Relaxed surfaces of Sr2AlTaO6 (Fm-3m)

Miller indices refer to the conventional cell with roughly a = 7.8 Å. A slab's termination, or an adsorbate's site, needn't be the most stable one. Unless it was free, the lattice is the bulk crystal's, which may come from another functional.

A (100) slab (3 Al, 18 O, 6 Sr and 3 Ta atoms), relaxed in r2SCAN with the first 10 atoms held:
30
Lattice="5.5063 0 0 0 5.5063 0 0 0 25.1673" pbc="T T F"
Sr 2.753 0 11.627
Sr 0 2.753 11.627
O 2.753 2.753 11.594
O 0 0 11.661
Al 0 0 13.574
O 1.353 1.353 13.574
O 4.153 1.353 13.574
Ta 2.753 2.753 13.574
O 1.353 4.153 13.574
O 4.153 4.153 13.574
O 0 0 7.686
O 2.753 2.753 7.717
Sr 2.753 0 7.856
Sr 0 2.753 7.856
Al 2.753 2.753 9.597
Ta 0 0 9.668
O 1.398 1.398 9.673
O 4.108 1.398 9.673
O 1.398 4.108 9.673
O 4.108 4.108 9.673
O 0 0 15.518
O 2.753 2.753 15.548
Sr 2.753 0 15.624
Sr 0 2.753 15.624
Ta 0 0 17.397
Al 2.753 2.753 17.362
O 1.395 1.395 17.481
O 4.112 1.395 17.481
O 1.395 4.112 17.481
O 4.112 4.112 17.481

A (311) slab (10 Al, 60 O, 20 Sr and 10 Ta atoms), relaxed in r2SCAN:
100
Lattice="9.5371 0 0 3.179 10.5437 0 0 0 27.1394" pbc="T T F"
O 2.285 5.101 6.676
Ta 3.593 4.948 7.896
O 4.953 6.328 8.071
O 9.04 3.09 8.31
O 4.198 3.258 8.311
Sr 9.779 5.681 8.273
Sr 8.027 0.328 8.435
O 10.571 8.318 8.392
O 3.35 0.705 8.453
Al 4.782 1.492 9.015
Al 6.408 6.57 9.12
O 7.845 7.607 9.122
O 6.468 2.239 9.203
Sr 1.624 2.069 9.261
O 7.115 5.014 9.409
O 2.519 5.236 9.394
O 8.843 10.357 9.41
O 3.789 10.217 9.478
Sr 3.137 7.846 9.639
Ta 7.999 3.286 9.872
Ta 9.461 8.603 9.929
Sr 6.291 9.71 10.287
O 8.729 1.622 10.647
O 9.566 4.35 10.645
O 5.593 7.08 10.598
O 4.219 1.798 10.728
O 10.264 6.864 10.656
O 11.045 9.549 10.789
Sr 4.831 4.266 10.864
Al 3.183 10.532 11.193
Al 11.123 5.273 11.265
O 1.636 0.949 11.671
O 2.413 3.637 11.698
O 8.53 8.777 11.726
Sr 6.391 0.923 11.785
O 7.067 3.519 11.763
O 3.175 6.237 11.755
Sr 7.993 6.178 11.852
O 3.943 8.913 11.869
Ta 3.169 1.927 12.392
Ta 4.752 7.237 12.474
Sr 9.506 2.887 12.865
Sr 11.065 8.124 12.95
O 3.977 0.251 13.042
O 8.855 0.317 12.953
O 5.609 5.511 12.961
O 10.439 5.475 13.007
O 4.734 2.964 13.12
O 6.313 8.186 13.175
Al 6.358 3.834 13.57
Al 7.948 9.106 13.57
O 7.982 4.704 14.019
O 9.582 10.026 13.965
O 2.278 2.193 14.132
O 8.739 7.418 14.097
O 7.107 2.157 14.178
O 3.861 7.351 14.187
Sr 4.831 10.088 14.19
Sr 3.21 4.781 14.274
Ta 7.964 0.431 14.665
Ta 9.547 5.741 14.747
Sr 4.723 1.49 15.287
O 11.953 9.299 15.271
O 9.541 1.431 15.384
O 10.303 4.031 15.441
O 5.649 4.149 15.376
Sr 6.326 6.745 15.354
O 7.365 9.435 15.413
O 11.08 6.719 15.469
Al 1.593 2.395 15.875
Al 3.175 7.679 15.946
Sr 7.885 3.402 16.276
O 8.497 5.871 16.411
O 4.85 8.663 16.35
O 7.123 0.588 16.542
O 2.452 0.805 16.483
O 3.15 3.318 16.494
O 3.987 6.046 16.492
Sr 9.604 8.502 16.852
Ta 6.434 9.608 17.21
Ta 4.717 4.383 17.267
Sr 3.221 10.366 17.5
O 10.198 2.433 17.745
O 5.601 2.654 17.731
O 7.052 7.854 17.73
O 2.57 7.995 17.661
O 6.248 5.429 17.936
Sr 11.093 5.599 17.879
O 4.871 0.061 18.017
Al 6.308 1.098 18.02
Al 7.934 6.176 18.124
O 9.367 6.964 18.686
Sr 4.689 7.34 18.705
O 5.324 9.894 18.748
O 8.518 4.411 18.829
O 3.677 4.579 18.829
Sr 2.937 1.987 18.867
O 7.763 1.34 19.069
Ta 9.123 2.72 19.243
O 0.894 2.568 20.463

A (110) slab (4 Al, 24 O, 8 Sr and 4 Ta atoms), relaxed in r2SCAN:
40
Lattice="5.5063 0 0 0 7.787 0 0 0 26.46" pbc="T T F"
O 1.057 0 8.027
O 4.202 3.894 8.073
Sr 5.364 2.028 8.922
Sr 5.364 5.759 8.922
Ta 2.457 0 9.234
O 2.676 1.958 9.155
Al 2.898 3.894 9.241
O 2.676 5.829 9.155
O 4.283 0 10.231
O 1.198 3.894 10.19
O 3.906 3.894 10.749
O 1.478 0 10.8
Al 5.406 0 11.821
O 5.49 1.914 11.85
Ta 0.039 3.894 11.834
O 5.49 5.873 11.85
Sr 2.762 1.95 11.899
Sr 2.762 5.837 11.899
O 3.948 0 13.02
O 1.582 3.894 13.058
O 1.171 0 13.402
O 4.311 3.894 13.44
Ta 2.714 0 14.626
Sr 5.498 1.943 14.561
O 2.769 1.979 14.61
Al 2.853 3.894 14.639
O 2.769 5.808 14.61
Sr 5.498 5.844 14.561
O 4.353 0 15.711
O 1.275 3.894 15.66
O 3.976 3.894 16.229
O 1.555 0 16.27
Al 5.361 0 17.219
Ta 0.296 3.894 17.226
O 0.077 1.936 17.305
O 0.077 5.851 17.305
Sr 2.895 1.865 17.538
Sr 2.895 5.922 17.538
O 4.057 0 18.387
O 1.697 3.894 18.433

A (210) slab (6 Al, 36 O, 12 Sr and 6 Ta atoms), relaxed in r2SCAN:
60
Lattice="7.787 0 0 -3.8935 8.7062 0 0 0 25.8774" pbc="T T F"
O -0.166 1.855 7.758
Sr -1.844 6.291 7.946
O 5.632 3.705 8.295
O 2.082 3.373 8.541
O 4.066 7.698 8.56
Ta 0.089 3.404 8.689
O -0.221 7.993 8.684
Al 3.917 3.598 8.907
Sr 5.784 0.568 8.966
O -0.054 5.29 9.255
Sr 1.919 0.784 9.422
O 3.852 5.112 9.735
O 4.044 2.31 10.094
Al -0.009 7.007 10.249
O 1.875 7.05 10.332
Ta 3.818 7.019 10.312
O -0.054 2.765 10.413
O -1.938 6.872 10.446
O 0.001 0.126 11.069
Sr -1.928 4.425 11.278
Sr 1.933 4.442 11.312
O -0.042 8.587 11.362
O 1.927 1.827 11.939
Ta 3.921 1.691 12.034
O 0.06 5.95 11.995
Al 0.003 1.71 12.091
O 5.883 1.74 12.128
O 3.789 6.226 12.206
O 3.892 3.573 12.782
Sr -1.959 7.806 12.928
Sr 1.959 7.865 12.95
O 0.002 3.392 13.095
O 0.104 0.739 13.672
O -1.99 5.225 13.749
Ta -0.028 5.274 13.844
Al 3.891 5.255 13.786
O 3.834 1.015 13.883
O 1.966 5.138 13.938
O 0.042 7.084 14.516
Sr 1.96 2.523 14.566
Sr 5.821 2.54 14.599
O 3.892 6.839 14.809
O 5.831 0.093 15.431
O 3.947 4.2 15.464
O -1.875 8.621 15.545
Ta -3.818 8.652 15.565
Al 0.009 8.664 15.629
O -0.151 4.655 15.784
O 0.042 1.853 16.142
Sr 1.975 6.181 16.455
O 3.948 1.675 16.622
Sr -1.891 6.397 16.912
Al -0.024 3.367 16.971
Ta 3.804 3.561 17.188
O 0.221 7.678 17.194
O 1.812 3.592 17.336
O 3.721 7.973 17.318
O 6.049 3.26 17.582
Sr 5.737 0.674 17.931
O 4.059 5.11 18.12
